Relaxed point defects in Ca5Nb35C39 (P4/m)

Each is one defect in a periodic cell, named by the atoms that it adds and removes. Nearby atoms may have rearranged, and its site needn't be the most stable one. Unless it was free, the lattice is the bulk crystal's, which may come from another functional.

One interstitial H atom (C78Ca10HNb70, net moment 0.8 μB), relaxed in LDA with the lattice free:
159
Lattice="0 0 8.9296 0 -14.115 13.3944 14.115 14.115 -26.7888" pbc="T T T"
Ca 13.419 11.999 -22.329
Nb 12.706 9.86 -20.095
C 13.37 11.852 -20.097
Nb 11.985 7.703 -17.864
C 12.684 9.773 -17.864
Nb 10.587 10.541 -17.864
Ca 13.42 12.002 -17.864
C 13.4 4.962 -15.632
Nb 11.267 5.639 -15.632
C 11.985 7.721 -15.631
Nb 9.886 8.441 -15.631
Nb 12.706 9.86 -15.633
C 10.585 10.541 -15.632
C 13.37 11.852 -15.631
C 12.617 2.959 -13.399
Nb 13.418 4.965 -13.399
C 11.267 5.627 -13.399
Nb 9.162 6.33 -13.399
Nb 11.986 7.706 -13.399
C 9.882 8.426 -13.399
C 12.687 9.78 -13.399
Nb 10.584 10.539 -13.399
C 11.852 0.745 -11.166
Nb 12.657 2.886 -11.165
C 10.541 3.53 -11.167
Nb 8.441 4.229 -11.167
C 13.4 4.962 -11.167
Nb 11.267 5.639 -11.167
C 9.159 6.337 -11.167
Nb 7.058 7.057 -11.167
C 11.985 7.721 -11.167
Nb 9.886 8.441 -11.167
C 10.585 10.541 -11.167
C 11.158 -1.497 -8.934
Ca 12 0.696 -8.934
C 9.78 1.429 -8.934
Nb 7.706 2.13 -8.934
C 12.618 2.957 -8.934
Nb 10.54 3.531 -8.934
C 8.426 4.233 -8.934
Nb 6.33 4.953 -8.934
Nb 13.416 4.967 -8.934
C 11.267 5.625 -8.934
Nb 9.164 6.327 -8.934
C 7.058 7.057 -8.934
C 9.881 8.426 -8.934
Nb 11.229 -1.458 -6.704
C 9.153 -0.715 -6.702
C 11.852 0.745 -6.703
Nb 9.86 1.409 -6.7
C 7.721 2.13 -6.702
Nb 5.639 2.849 -6.702
Nb 12.657 2.886 -6.704
C 10.541 3.53 -6.702
Nb 8.441 4.229 -6.702
C 6.337 4.956 -6.702
C 9.159 6.337 -6.702
Nb 7.058 7.057 -6.702
C 8.489 -2.848 -4.47
C 11.156 -1.499 -4.47
Nb 9.15 -0.697 -4.47
C 7.058 -0.001 -4.47
Nb 4.967 0.7 -4.47
Ca 12.002 0.695 -4.47
C 9.774 1.431 -4.47
Nb 7.704 2.13 -4.47
C 5.625 2.848 -4.47
Nb 10.541 3.529 -4.47
C 8.427 4.234 -4.47
Nb 6.327 4.951 -4.47
C 7.058 7.057 -4.47
C 7.778 -4.957 -2.237
Nb 8.477 -2.849 -2.237
C 6.394 -2.13 -2.238
Nb 11.229 -1.458 -2.236
Nb 4.255 -1.41 -2.236
C 9.153 -0.715 -2.237
Nb 7.058 0 -2.237
C 4.962 0.715 -2.237
Nb 9.86 1.409 -2.239
Nb 2.886 1.458 -2.239
C 7.721 2.13 -2.237
Nb 5.639 2.849 -2.237
C 6.337 4.956 -2.237
Nb 7.788 -4.951 -0.005
C 5.689 -4.235 -0.005
Nb 3.575 -3.529 -0.005
C 8.49 -2.848 -0.005
Nb 6.412 -2.13 -0.005
C 4.342 -1.432 -0.005
Ca 2.114 -0.695 -0.005
Nb 9.148 -0.7 -0.005
C 7.058 0.001 -0.005
Nb 4.965 0.697 -0.005
C 2.959 1.499 -0.005
C 5.627 2.848 -0.005
C 4.957 -6.337 2.227
C 7.778 -4.957 2.228
Nb 5.675 -4.229 2.228
C 3.574 -3.53 2.227
Nb 1.458 -2.886 2.229
Nb 8.477 -2.849 2.227
C 6.394 -2.13 2.228
Nb 4.255 -1.41 2.226
C 2.264 -0.745 2.228
Ca 0 0 2.224
Nb 7.058 0 2.228
C 4.962 0.715 2.228
Nb 2.886 1.458 2.229
C 4.235 -8.427 4.46
Nb 4.951 -6.327 4.46
C 2.848 -5.625 4.46
Nb 0.7 -4.967 4.46
Nb 7.785 -4.953 4.46
C 5.689 -4.233 4.46
Nb 3.576 -3.531 4.46
C 1.497 -2.957 4.46
Nb 6.409 -2.13 4.46
C 4.335 -1.429 4.46
Ca 2.116 -0.696 4.46
C 2.957 1.497 4.46
C 3.531 -10.541 6.692
Nb 4.23 -8.441 6.693
C 2.131 -7.721 6.693
C 4.957 -6.337 6.692
Nb 2.849 -5.639 6.692
C 0.715 -4.962 6.692
Nb 5.675 -4.229 6.692
C 3.574 -3.53 6.693
Nb 1.458 -2.886 6.691
C 2.264 -0.745 6.692
Ca 0 0 6.696
Nb 3.532 -10.539 8.925
C 1.429 -9.78 8.925
C 4.233 -8.426 8.925
Nb 2.13 -7.706 8.925
C 0.001 -7.058 8.925
Nb 4.954 -6.33 8.925
C 2.848 -5.627 8.925
Nb 0.697 -4.965 8.925
C 1.499 -2.959 8.925
H 0 0 8.925
C 0.745 -11.852 11.156
C 3.531 -10.541 11.157
Nb 1.41 -9.86 11.159
Nb 4.23 -8.441 11.157
C 2.131 -7.721 11.157
Nb 0 -7.058 11.157
Nb 2.849 -5.639 11.157
C 0.715 -4.962 11.157
Ca 0.695 -12.002 13.39
Nb 3.529 -10.541 13.39
C 1.432 -9.774 13.39
Nb 2.13 -7.704 13.39
C -0.001 -7.058 13.39
C 0.745 -11.852 15.623
Nb 1.41 -9.86 15.62
Nb 0 -7.058 15.622
Ca 0.696 -11.999 17.854
